Relaxed crystal structures

K2NaOsO6 (Imm2), relaxed in r2SCAN:
{"group": "Imm2", "cell": {"a": 8.353, "b": 5.851, "c": 5.92}, "sites": [["Os", "2a", 0, 0, 0], ["Na", "2b", 0, 0.5, 0.5196], ["K", "4c", 0.2501, 0, 0.513], ["O", "4c", 0.2171, 0, 0.0087], ["O", "4d", 0, 0.1909, 0.267], ["O", "4d", 0, 0.2414, 0.8165]]}

Rb2NaOsO6 (Imm2), relaxed in r2SCAN:
{"group": "Imm2", "cell": {"a": 8.546, "b": 5.955, "c": 6.047}, "sites": [["Os", "2a", 0, 0, 0], ["Na", "2b", 0, 0.5, 0.5222], ["Rb", "4c", 0.2515, 0, 0.5199], ["O", "4c", 0.2125, 0, 0.0109], ["O", "4d", 0, 0.1912, 0.2594], ["O", "4d", 0, 0.2346, 0.8156]]}

Na3OsO6 (P21), relaxed in r2SCAN:
{"group": "P2_1", "cell": {"a": 5.504, "b": 5.82, "c": 7.958, "beta": 90.58}, "sites": [["Os", "2a", 0.2466, 0.983, 0.2618], ["Na", "2a", 0.2548, 0.0131, 0.7552], ["Na", "2a", 0.7578, 0.9423, 0.4967], ["Na", "2a", 0.7637, 0.0532, 0.0075], ["O", "2a", 0.3916, 0.2998, 0.1976], ["O", "2a", -0.0004, 0.19, 0.2854], ["O", "2a", 0.5481, 0.8792, 0.2181], ["O", "2a", 0.0889, 0.7297, 0.3189], ["O", "2a", 0.3472, 0.0486, 0.4734], ["O", "2a", 0.172, 0.9543, 0.0393]]}

K2NaOsO6 (Fmm2), relaxed in r2SCAN:
{"group": "Fmm2", "cell": {"a": 8.175, "b": 8.356, "c": 8.502}, "sites": [["K", "8b", 0.25, 0.25, 0], ["Na", "4a", 0, 0, 0.2387], ["Os", "4a", 0, 0, 0.7589], ["O", "4a", 0, 0, 0.5127], ["O", "4a", 0, 0, 0.9672], ["O", "8c", 0, 0.2164, 0.7434], ["O", "8d", 0.2174, 0, 0.7165]]}

Rb2NaOsO6 (Fmm2), relaxed in r2SCAN:
{"group": "Fmm2", "cell": {"a": 8.351, "b": 8.56, "c": 8.636}, "sites": [["Rb", "8b", 0.25, 0.25, 0.997], ["Na", "4a", 0, 0, 0.2397], ["Os", "4a", 0, 0, 0.761], ["O", "4a", 0, 0, 0.5169], ["O", "4a", 0, 0, 0.9664], ["O", "8c", 0, 0.2114, 0.7445], ["O", "8d", 0.214, 0, 0.7231]]}

Rb2NaOsO6 (Fmm2), relaxed in r2SCANh:
{"group": "Fmm2", "cell": {"a": 8.328, "b": 8.538, "c": 8.635}, "sites": [["Rb", "8b", 0.25, 0.25, 0.997], ["Na", "4a", 0, 0, 0.2387], ["Os", "4a", 0, 0, 0.7616], ["O", "4a", 0, 0, 0.5151], ["O", "4a", 0, 0, 0.9657], ["O", "8c", 0, 0.2103, 0.7425], ["O", "8d", 0.2132, 0, 0.724]]}

Cs2NaOsO6 (Fmm2), relaxed in r2SCAN:
{"group": "Fmm2", "cell": {"a": 8.574, "b": 9.007, "c": 8.805}, "sites": [["Cs", "8b", 0.25, 0.25, 0.997], ["Na", "4a", 0, 0, 0.2409], ["Os", "4a", 0, 0, 0.7622], ["O", "4a", 0, 0, 0.521], ["O", "4a", 0, 0, 0.9641], ["O", "8c", 0, 0.2013, 0.7459], ["O", "8d", 0.2094, 0, 0.7277]]}

K3OsO6 (P21), relaxed in r2SCAN:
{"group": "P2_1", "cell": {"a": 6.025, "b": 6.22, "c": 8.86, "beta": 90.03}, "sites": [["Os", "2a", 0.253, 0.983, 0.2548], ["K", "2a", 0.263, 0.0054, 0.7534], ["K", "2a", 0.7688, 0.9618, 0.4996], ["K", "2a", 0.7748, 0.0243, 0.0001], ["O", "2a", 0.3805, 0.2815, 0.2308], ["O", "2a", 0.0246, 0.1825, 0.2614], ["O", "2a", 0.5355, 0.8931, 0.2386], ["O", "2a", 0.0916, 0.7453, 0.2775], ["O", "2a", 0.2899, 0.0115, 0.457], ["O", "2a", 0.226, 0.9711, 0.0505]]}

Na3Cu2OsO6 (C2/m), relaxed in r2SCAN:
{"group": "C2/m", "cell": {"a": 5.683, "b": 8.827, "c": 5.737, "beta": 113.79}, "sites": [["Os", "2a", 0, 0, 0], ["Cu", "4g", 0, 0.6666, 0], ["Na", "2d", 0, 0.5, 0.5], ["Na", "4h", 0.5, 0.329, 0.5], ["O", "8j", 0.2979, 0.3363, 0.7783], ["O", "4i", 0.2497, 0.5, 0.1701]]}

Na3Ba2Os2O12 (Pmm2), relaxed in r2SCAN:
{"group": "Pmm2", "cell": {"a": 5.815, "b": 5.721, "c": 8.484}, "sites": [["Os", "1a", 0, 0, 0.02], ["Os", "1d", 0.5, 0.5, 0.5472], ["Na", "1a", 0, 0, 0.544], ["Na", "1d", 0.5, 0.5, 1.0233], ["Ba", "1b", 0, 0.5, 0.2873], ["Ba", "1c", 0.5, 0, 0.2803], ["Na", "1c", 0.5, 0, 0.733], ["O", "1a", 0, 0, 0.8134], ["O", "1a", 0, 0, 0.2687], ["O", "1d", 0.5, 0.5, 0.7548], ["O", "1d", 0.5, 0.5, 0.3069], ["O", "4i", 0.2194, 0.2208, 1.0524], ["O", "4i", 0.2818, 0.2735, 0.5234]]}

Na3Cu2OsO6 (C2/m), relaxed in r2SCAN:
{"group": "C2/m", "cell": {"a": 5.183, "b": 9.535, "c": 5.456, "beta": 106.5}, "sites": [["Na", "2a", 0, 0, 0], ["Na", "4g", 0, 0.3243, 0], ["Cu", "4h", 0, 0.1609, 0.5], ["Os", "2d", 0, 0.5, 0.5], ["O", "4i", 0.268, 0, 0.7255], ["O", "8j", 0.2375, 0.3478, 0.6947]]}

Na3Cu2OsO6 (P-1), relaxed in r2SCAN:
{"group": "P-1", "cell": {"a": 5.245, "b": 5.242, "c": 5.479, "alpha": 99.96, "beta": 73.51, "gamma": 114.67}, "sites": [["Os", "1a", 0, 0, 0], ["Cu", "2i", 0.6663, 0.3324, -0.0008], ["Na", "1f", 0.5, 0, 0.5], ["Na", "2i", 0.1708, 0.342, 0.5003], ["O", "2i", 0.8899, 0.2931, 0.2206], ["O", "2i", 0.2197, 0.966, 0.22], ["O", "2i", 0.6339, 0.6905, 0.173]]}

Na3Ni2OsO6 (C2/m), relaxed in r2SCAN:
{"group": "C2/m", "cell": {"a": 5.282, "b": 9.146, "c": 5.522, "beta": 108.58}, "sites": [["Os", "2a", 0, 0, 0], ["Ni", "4g", 0, 0.6663, 0], ["Na", "2d", 0, 0.5, 0.5], ["Na", "4h", 0.5, 0.3267, 0.5], ["O", "8j", 0.2735, 0.3409, 0.7977], ["O", "4i", 0.25, 0.5, 0.2026]]}
